Relaxed structures: amorphous Sn15Ge14Te71

A learned potential made each cell by melting and quenching, and DFT then relaxed it at 0 K.

A cell of the glass, with its volume free (14 Ge, 15 Sn and 71 Te atoms), relaxed in r2SCAN+rVV10:
100
Lattice="15.1335 0 0 0 15.1335 0 0 0 15.1335" pbc="T T T"
Te 3.486 12.347 0.187
Te 2.911 3.538 0.29
Te 12.858 12.827 0.494
Ge 0.576 4.704 0.922
Sn 14.217 8.082 1.111
Te 10.152 11.56 1.158
Te 8.875 14.003 1.615
Te 13.966 2.875 1.709
Te 8.358 8.592 1.834
Sn 1.129 0.618 2.202
Te 6.139 10.387 2.286
Te 7.118 1.949 2.517
Sn 0.318 11.816 2.48
Sn 9.247 4.218 2.913
Te 3.812 6.069 2.861
Te 0.957 6.449 2.918
Te 11.594 6.394 3.049
Sn 4.223 2.627 3.261
Te 7.117 6.557 3.26
Te 3.752 14.777 3.366
Te 7.17 12.62 3.551
Te 11.149 1.975 3.748
Ge 12.711 4.097 3.673
Te 2.846 10.953 3.726
Sn 11.274 11.203 3.812
Te 13.761 9.881 3.882
Te 14.409 14.303 3.882
Te 1.371 2.914 4.461
Te 7.594 0.694 4.956
Te 2.081 8.78 5.21
Te 9.488 9.449 5.227
Ge 4.402 5.878 5.453
Te 8.864 4.609 5.818
Te 6.297 7.647 5.754
Te 10.988 13.22 5.806
Te 5.332 3.371 5.961
Te 13.739 4.776 6.008
Sn 11.067 6.703 6.012
Te 3.081 14.422 6.089
Sn 0.282 0.638 6.2
Ge 9.759 2.005 6.17
Ge 2.776 3.347 6.622
Sn 1.223 12.088 7.019
Ge 10.318 11.068 7.17
Te 2.513 5.877 7.282
Te 5.371 10.674 7.279
Te 13.115 2.514 7.409
Te 2.928 9.492 7.892
Te 14.011 13.821 7.98
Te 6.275 14.761 8.122
Te 12.453 10.121 8.345
Te 2.12 1.776 8.643
Te 7.972 2.689 8.971
Te 9.093 7.522 9.002
Te 10.816 14.697 8.993
Sn 10.639 4.035 9.14
Te 8.598 11.554 9.091
Ge 5.035 12.646 9.067
Te 2.566 13.377 9.272
Ge 8.36 0.188 9.601
Te 0.285 3.642 9.582
Te 13.138 6.472 9.639
Te 0.555 7.549 9.921
Sn 6.71 9.388 10.033
Te 14.739 0.05 10.307
Te 15.094 10.41 10.308
Sn 10.59 9.68 10.482
Sn 4.787 3.861 10.644
Te 8.794 5.556 10.982
Te 4.793 6.779 11.015
Te 2.626 10.516 11.312
Te 11.635 2.391 11.351
Te 5.836 11.995 11.437
Te 13.924 12.91 11.693
Te 2.012 4.357 11.812
Sn 11.146 14.3 12.014
Te 12.273 7.724 12.09
Ge 8.55 2.591 12.211
Te 8.101 15.06 12.209
Te 3.655 0.366 12.454
Te 10.335 11.586 12.751
Sn 2.004 8.117 12.949
Te 8.031 8.995 12.86
Ge 9.945 6.64 13.243
Ge 6.034 7.351 13.242
Ge 1.953 2.192 13.332
Te 5.889 3.113 13.319
Te 11.666 4.106 13.646
Ge 12.949 10.9 13.639
Te 14.641 1.296 13.703
Te 14.595 5.982 14.09
Te 7.042 5.324 14.58
Ge 5.702 10.952 14.654
Te 9.588 2.6 14.819
Te 4.345 8.566 14.855
Te 0.656 10.048 14.864
Te 0.434 14.032 14.895
Te 4.725 14.769 14.928
Te 11.246 0.183 15.064
Te 11.674 8.89 15.056

A cell of the glass, with its volume free (14 Ge, 15 Sn and 71 Te atoms), relaxed in r2SCAN+rVV10:
100
Lattice="15.2459 0 0 0 15.2459 0 0 0 15.2459" pbc="T T T"
Te 6.759 5.446 0.328
Sn 14.033 5.349 0.424
Sn 0.949 12.007 0.568
Te 11.555 7.437 0.666
Te 0.403 2.791 0.933
Ge 7.096 8.06 1.018
Ge 10.776 3.527 1.15
Te 13.294 0.26 1.427
Te 0.648 7.232 1.73
Te 10.657 0.983 1.803
Ge 8.431 4.143 1.847
Te 4.617 7.5 1.975
Te 9.139 11.018 1.978
Te 7.269 1.742 2.19
Sn 13.367 8.964 2.469
Te 12.273 4.981 2.731
Te 11.751 11.8 2.746
Te 1.908 14.844 2.84
Te 4.427 13.763 2.872
Ge 9.077 8.304 3.077
Te 3.417 9.785 3.165
Te 0.536 12.472 3.288
Sn 5.439 5.088 3.65
Te 2.385 4.22 4.243
Te 8.466 5.329 4.168
Ge 1.019 6.375 4.152
Te 7.529 10.203 4.319
Sn 10.188 14.29 4.541
Te 11.181 8.276 4.938
Te 13.206 14.87 5.124
Ge 11.749 10.77 5.233
Te 2.454 8.377 5.34
Te 5.872 2.281 5.415
Te 13.596 2.376 5.46
Ge 4.487 13.779 5.482
Te 9.786 1.588 5.892
Te 14.317 6.061 5.875
Te 7.025 13.337 5.975
Te 14.191 10.839 6.142
Te 4.641 6.567 6.204
Te 3.688 0.874 6.342
Ge 8.313 7.299 6.827
Te 6.104 8.984 6.775
Te 2.91 12.182 6.785
Te 10.377 12.301 6.832
Sn 0.971 4.109 7.069
Ge 7.632 1.846 7.363
Te 10.762 4.98 7.627
Ge 12.396 2.875 7.788
Sn 13.134 13.449 7.757
Te 6.777 5.451 8.149
Sn 13.363 8.647 8.173
Te 0.619 15.234 8.176
Te 6.972 14.772 8.37
Te 11.172 0.695 8.6
Te 3.719 3.104 8.855
Te 2.109 6.457 8.867
Te 9.542 8.671 8.904
Sn 3.118 13.972 9.099
Te 6.913 11.353 9.333
Te 0.758 8.808 9.449
Sn 8.49 3.412 9.474
Te 14.17 3.762 9.486
Ge 10.571 6.469 9.874
Te 12.913 10.935 10.139
Ge 15.037 1.377 10.227
Te 4.612 10.301 10.417
Sn 6.699 7.305 10.504
Te 5.776 2.605 10.753
Te 10.427 12.759 10.85
Sn 2.432 4.541 10.989
Te 12.94 6.692 10.955
Te 1.829 11.952 10.951
Te 12.762 0.332 11.097
Sn 8.693 10.458 11.515
Te 8.359 14.61 11.47
Te 8.888 5.763 11.725
Ge 12.718 9.087 11.992
Te 4.676 14.829 12.12
Te 1.384 2.063 12.195
Te 4.948 5.33 12.217
Te 15.027 13.316 12.272
Te 10.23 1.763 12.397
Sn 4.279 12.061 12.696
Te 15.073 9.188 13.138
Te 1.126 5.93 13.314
Te 7.818 2.873 13.364
Te 3.57 7.633 13.386
Te 6.394 8.617 13.621
Te 10.824 9.312 13.762
Te 11.775 3.794 13.933
Te 7.048 11.44 13.943
Sn 13.978 1.512 14.104
Te 8.616 14.059 14.241
Te 1.087 14.456 14.449
Te 4.604 0.376 14.743
Te 2.53 3.967 14.762
Ge 7.144 0.904 14.959
Te 3.337 10.74 15.096
Te 13.829 10.666 15.146

A cell of the glass, with its volume free (14 Ge, 15 Sn and 71 Te atoms), relaxed in r2SCAN+rVV10:
100
Lattice="15.01 0 0 0 15.01 0 0 0 15.01" pbc="T T T"
Te 0.871 0.825 0.276
Te 5.951 7.494 0.407
Ge 5.882 13.441 0.385
Te 13.917 7.579 0.487
Te 11.04 11.063 0.466
Te 3.337 12.47 0.665
Sn 9.015 13.274 0.735
Ge 13.096 12.874 0.986
Te 7.191 10.81 1.07
Te 2.721 4.507 1.211
Te 9.462 7.079 1.209
Ge 0.244 9.714 1.203
Te 6.72 3.263 1.37
Te 11.749 5.114 1.389
Te 2.64 8.768 1.773
Sn 4.219 1.75 1.978
Te 14.429 3.988 2.04
Sn 11.87 8.827 2.404
Sn 12.481 1.829 2.744
Te 8.145 1.662 3.155
Te 6.05 14.531 3.182
Te 14.057 10.669 3.316
Te 11.472 13.953 3.309
Te 10.406 3.714 3.483
Te 3.534 10.82 3.478
Te 7.978 6.541 3.602
Te 7.989 11.713 3.581
Te 0.647 13.736 3.627
Te 3.664 5.671 3.711
Sn 0.453 6.256 3.843
Te 10.243 10.244 4.493
Te 5.481 3.713 4.673
Te 12.421 6.717 4.677
Te 2.102 0.731 4.959
Ge 13.473 14.317 4.959
Te 13.783 1.88 5.441
Te 4.761 9.055 5.373
Te 4.205 13.869 5.447
Sn 9.683 7.564 5.596
Te 0.742 9.192 5.636
Te 0.719 4.752 6.329
Te 9.439 0.981 6.384
Te 6.18 11.158 6.387
Te 9.455 13.226 6.383
Ge 13.564 8.067 6.634
Te 9.295 4.597 6.826
Te 4.456 2.463 6.924
Te 2.344 12.333 7.349
Te 6.555 6.975 7.382
Te 13.129 13.5 7.426
Sn 11.982 1.278 7.724
Te 11.801 4.371 7.924
Te 12.364 9.958 7.888
Ge 14.929 6.526 8.01
Te 1.93 8.296 8.135
Te 8.653 8.611 8.103
Sn 0.878 14.734 8.289
Te 3.877 4.578 8.678
Sn 4.837 11.724 8.917
Te 8.811 12.889 9.121
Te 8.001 3.009 9.215
Sn 0.444 10.674 9.343
Te 6.327 14.126 9.348
Te 0.409 2.816 9.453
Sn 6.392 5.487 9.953
Te 3.492 0.344 10.077
Ge 14.841 5.305 10.243
Ge 11.848 8.678 10.3
Te 7.117 10.137 10.371
Te 11.432 1.03 10.535
Sn 10.582 3.916 10.689
Te 14.759 13.792 10.926
Ge 2.769 2.935 10.996
Te 5.192 8.242 11.027
Te 2.258 5.991 11.19
Te 2.932 11.197 11.204
Te 14.427 8.575 11.25
Te 11.595 11.2 11.415
Te 8.882 6.65 11.596
Ge 2.216 13.728 11.693
Te 7.372 1.912 11.751
Sn 13.959 1.911 11.964
Te 13.085 4.875 12.147
Te 5.284 4.305 12.77
Te 5.958 12.409 12.788
Te 8.578 13.239 12.789
Ge 9.578 10.456 13.091
Ge 13.123 9.781 13.327
Te 9.377 2.84 13.419
Te 10.879 7.706 13.351
Te 2.161 7.58 13.584
Sn 4.619 9.565 13.625
Te 1.43 3.009 13.657
Sn 7.775 5.414 14.015
Te 11.762 14.248 14.005
Ge 2.692 14.405 14.075
Te 4.828 0.869 14.18
Te 0.16 11.434 14.185
Ge 4.101 5.955 14.466
Te 12.257 1.856 14.721

A cell of the glass, with its volume free (14 Ge, 15 Sn and 71 Te atoms), relaxed in r2SCAN+rVV10:
100
Lattice="15.1351 0 0 0 15.1351 0 0 0 15.1351" pbc="T T T"
Ge 1.658 5.506 0.135
Te 9.018 12.762 0.108
Te 3.231 10.629 0.274
Ge 6.443 12.371 0.304
Te 10.713 9.453 0.424
Sn 10.279 6.557 0.747
Sn 13.396 3.839 0.839
Te 4.124 5.153 0.937
Te 14.648 0.154 0.965
Sn 2.156 13.4 1.037
Te 8.487 0.033 1.433
Sn 11.456 0.484 1.363
Te 13.217 8.03 1.628
Te 6.385 8.409 1.797
Te 1.373 1.967 2.026
Te 0.111 5.91 2.237
Te 15.074 11.579 2.194
Sn 1.556 9.074 2.442
Sn 5.393 0.018 2.828
Te 7.218 5.75 2.755
Te 9.248 9.273 2.907
Te 6.033 12.257 2.862
Ge 10.347 2.515 2.992
Te 11.727 12.795 3.272
Te 7.781 2.802 3.483
Te 11.615 4.771 3.462
Te 3.107 13.655 3.955
Te 9.308 14.034 4.136
Te 4.079 7.189 4.326
Te 11.551 10.155 4.411
Te 1.197 0.537 4.512
Te 3.626 9.977 4.509
Te 11.34 1.039 5.014
Te 4.277 3.88 4.961
Te 1.506 4.041 5.28
Te 13.265 3.233 5.437
Te 6.748 0.361 5.468
Te 0.345 8.552 5.474
Te 7.381 9.395 5.515
Sn 6.91 6.566 5.604
Ge 2.097 6.572 5.964
Te 12.973 7.282 5.981
Sn 13.97 11.618 6.195
Te 10.058 5.925 6.48
Te 6.308 12.826 6.455
Sn 9.839 9.811 7.011
Te 1.638 12.459 7.067
Te 9.108 12.768 7.056
Ge 2.692 9.91 7.27
Te 14.795 1.481 7.442
Te 12.315 13.711 7.463
Ge 4.772 4.276 7.598
Te 7.364 3.28 7.913
Te 9.797 1.633 8.017
Sn 11.898 4.057 7.985
Te 3.395 1.973 8.111
Ge 1.18 3.753 8.146
Te 3.093 6.271 8.375
Te 13.991 6.075 8.56
Te 13.326 10.044 8.624
Ge 8.69 5.448 8.699
Te 4.951 10.74 9.008
Te 6.85 7.097 9.576
Ge 12.788 12.374 9.635
Ge 1.514 12.131 9.657
Te 8.579 11.835 9.816
Te 13.421 2.131 9.869
Te 1.121 9.495 9.983
Te 11.133 7.61 10.492
Te 3.793 13.102 10.496
Te 6.328 0.731 10.604
Ge 3.915 1.819 10.681
Te 10.422 4.735 10.668
Te 10.042 1.663 10.778
Te 14.846 4.258 10.837
Te 3.773 9.054 10.944
Te 14.821 13.531 10.861
Te 10.812 12.755 11.299
Sn 7.158 3.501 11.46
Sn 8.624 7.865 11.64
Te 4.169 4.213 11.692
Te 2.379 0.247 12.006
Te 8.446 10.505 12.576
Te 12.975 9.651 12.841
Ge 7.28 0.007 13.084
Sn 13.911 0.89 13.351
Te 1.692 11.784 13.354
Te 1.193 7.45 13.6
Te 5.836 10.395 13.708
Te 12.338 5.538 13.752
Te 7.943 6.199 13.803
Te 12.493 13.487 14.12
Te 11.369 2.177 14.162
Te 0.846 3.255 14.242
Ge 13.803 7.615 14.214
Te 7.328 2.49 14.27
Sn 4.3 2.705 14.325
Te 5.015 14.229 14.283
Ge 5.556 7.498 14.562
Sn 14.329 11.44 14.573

A cell of the glass, with its volume free (14 Ge, 15 Sn and 71 Te atoms), relaxed in r2SCAN+rVV10:
100
Lattice="15.0274 0 0 0 15.0274 0 0 0 15.0274" pbc="T T T"
Te 14.419 1.912 0.308
Sn 4.385 9.131 0.254
Ge 0.389 8.05 0.531
Te 12.287 12.904 0.6
Te 5.237 3.348 0.879
Ge 10.529 14.914 0.915
Te 1.935 2.961 1.022
Te 9.953 4.805 1.476
Te 7.123 8.994 1.489
Te 14.1 5.992 1.767
Te 3.377 11.474 1.901
Te 4.862 0.142 2.013
Te 7.63 11.622 2.07
Te 10.95 8.728 2.247
Te 3.128 7.422 2.357
Te 14.689 10.213 2.477
Te 8.201 2.828 2.554
Ge 13.783 1.008 2.712
Ge 2.586 1.128 2.895
Ge 11.455 0.08 3.29
Sn 1.278 4.905 3.346
Ge 2.069 9.641 3.253
Te 0.678 14.381 3.329
Ge 9.751 6.672 3.354
Te 11.726 12.573 3.678
Sn 13.272 7.989 3.903
Sn 5.391 12.41 3.87
Te 14 3.162 4.219
Te 7.6 7.799 4.445
Te 7.589 14.308 4.49
Te 3.514 2.792 4.7
Sn 8.946 11.637 4.965
Te 8.752 2.873 5.221
Te 11.354 5.617 5.195
Te 10.852 1.025 5.664
Te 3.339 13.624 5.726
Te 2.451 9.906 5.766
Te 6.132 10.514 5.923
Te 11.434 9.692 6.097
Ge 4.571 0.894 6.314
Te 4.431 6.952 6.332
Te 0.074 11.564 6.449
Te 5.771 4.455 6.529
Te 0.138 6.865 6.459
Te 14.473 1.7 6.741
Ge 10.633 7.404 6.998
Te 8.086 7.24 7.25
Ge 1.607 3.346 7.285
Te 7.063 14.699 7.269
Te 12.699 13.093 7.445
Sn 13.21 4.505 7.935
Te 9.257 12.851 7.853
Sn 13.764 9.238 7.955
Sn 5.209 12.312 8.033
Te 2.413 6.876 8.193
Sn 1.494 13.536 8.252
Te 9.383 3.794 8.362
Te 3.175 1.496 8.534
Te 5.064 3.902 9.212
Te 11.971 7.111 9.282
Te 14.073 15.015 9.349
Te 7.593 10.916 9.405
Te 2.775 11.005 9.486
Te 12.085 11.353 9.557
Sn 7.663 1.903 9.782
Te 11.597 2.743 9.817
Te 0.509 4.297 9.778
Te 0.533 9.008 10.316
Te 5.681 14.695 10.326
Te 6.621 6.175 10.542
Te 9.815 14.835 10.693
Sn 10.295 5.18 11.188
Te 14.545 2.173 11.3
Te 5.892 9.281 11.425
Sn 7.72 12.901 11.533
Te 14.112 11.44 11.595
Te 10.157 9.406 11.788
Te 2.049 14.528 11.818
Ge 2.904 12.07 11.953
Te 3.72 3.404 12.086
Sn 14 7.129 12.074
Te 3.154 7.615 12.246
Te 8.096 3.326 12.353
Ge 4.926 5.695 12.468
Te 12.968 13.823 12.9
Ge 9.339 1.093 12.966
Te 5.298 11.568 13.009
Te 12.525 4.895 13.102
Te 9.234 7.354 13.382
Te 9.439 11.493 13.387
Sn 5.624 1.692 13.488
Te 1.198 6.016 13.538
Te 1.297 10.953 13.682
Te 13.093 8.901 14.174
Te 11.307 1.915 14.445
Sn 0.511 13.947 14.415
Te 3.667 14.743 14.446
Te 8.074 14.545 14.689
Te 6.042 5.804 14.841
Ge 11.481 6.871 14.954

A cell of the glass, with its volume free (14 Ge, 15 Sn and 71 Te atoms), relaxed in r2SCAN+rVV10:
100
Lattice="15.1376 0 0 0 15.1376 0 0 0 15.1376" pbc="T T T"
Ge 9.023 2.795 0.012
Te 13.618 6.814 0.081
Te 1.155 1.5 0.264
Te 8.991 11.076 0.335
Te 1.998 12.603 0.549
Te 10.063 5.244 0.58
Te 4.985 9.473 0.565
Te 11.532 8.594 0.659
Te 4.368 2.588 1.298
Te 9.855 0.054 1.668
Te 12.601 3.316 1.672
Te 13.942 14.784 1.933
Te 6.833 3.52 2.085
Te 1.334 4.852 2.137
Te 6.054 13.847 2.168
Ge 14.833 6.957 2.388
Sn 14.625 11.85 2.401
Ge 3.566 13.103 2.611
Te 1.093 9.123 2.774
Ge 9.063 12.628 2.969
Sn 11.874 1.048 3.512
Te 8.741 6.437 3.456
Sn 7.737 1.115 3.624
Sn 10.923 8.416 3.635
Te 7.667 10.279 3.721
Te 11.62 11.845 3.739
Te 2.796 0.195 3.828
Ge 0.212 0.019 4.105
Te 13.067 6.376 4.235
Te 3.661 10.99 4.237
Te 1.602 3.576 4.656
Te 9.921 2.862 4.835
Te 4.353 4.948 4.981
Te 3.063 7.321 5.064
Te 14.208 2.099 5.22
Sn 6.165 12.428 5.186
Te 8.721 13.986 5.424
Te 11.828 13.951 5.554
Te 14.877 13.127 5.654
Te 7.796 7.109 6.072
Ge 8.478 9.655 6.139
Ge 2.258 12.315 6.085
Te 14.633 9.226 6.228
Sn 0.47 6.434 6.295
Te 6.366 1.721 6.364
Te 11.016 9.763 6.768
Sn 10.548 6.245 7.13
Ge 8.867 2.139 7.185
Te 4.097 13.898 7.176
Te 4.654 3.916 7.647
Te 1.496 10.399 7.797
Te 6.799 10.849 7.756
Te 1.385 0.9 7.956
Te 13.227 4.875 8.548
Te 8.506 13.114 8.531
Te 10.374 0.553 8.639
Te 8.734 4.38 8.592
Te 2.564 5.726 8.625
Te 3.991 8.048 9.088
Te 10.61 8.238 9.184
Te 14.581 12.489 9.184
Te 14.298 1.664 9.323
Te 3.864 12.136 9.467
Ge 3.05 1.232 9.988
Te 15.111 8.192 10.085
Te 5.678 0.956 10.183
Sn 10.999 3.663 10.394
Te 13.091 14.513 10.501
Te 6.462 6.465 10.643
Te 14.295 5.639 10.985
Ge 8.72 12.371 11.097
Te 2.346 3.388 11.401
Ge 2.577 8.012 11.394
Te 10.863 6.389 11.748
Te 11.071 11.345 11.664
Sn 0.188 11.529 11.702
Te 6.99 10.461 11.802
Sn 5.156 13.609 11.755
Te 2.214 14.577 11.778
Sn 5.445 3.633 12.006
Te 2.893 10.699 12.029
Ge 8.402 5.728 12.274
Te 8.567 3.082 12.412
Te 13.401 2.792 12.607
Te 14.073 9.198 12.554
Te 8.324 14.374 12.693
Te 5.318 7.868 13.008
Sn 9.433 9.241 13.149
Ge 2.587 1.546 13.286
Te 14.475 13.343 13.63
Te 1.616 5.801 14.025
Te 5.14 1.257 14.065
Sn 10.745 13.082 14.133
Te 4.395 5.546 14.451
Sn 6.252 11.911 14.516
Te 11.709 1.754 14.621
Te 7.806 6.606 14.699
Ge 14.855 3.763 14.943
Te 13.212 11.103 15.008
Sn 2.123 9.647 15.107
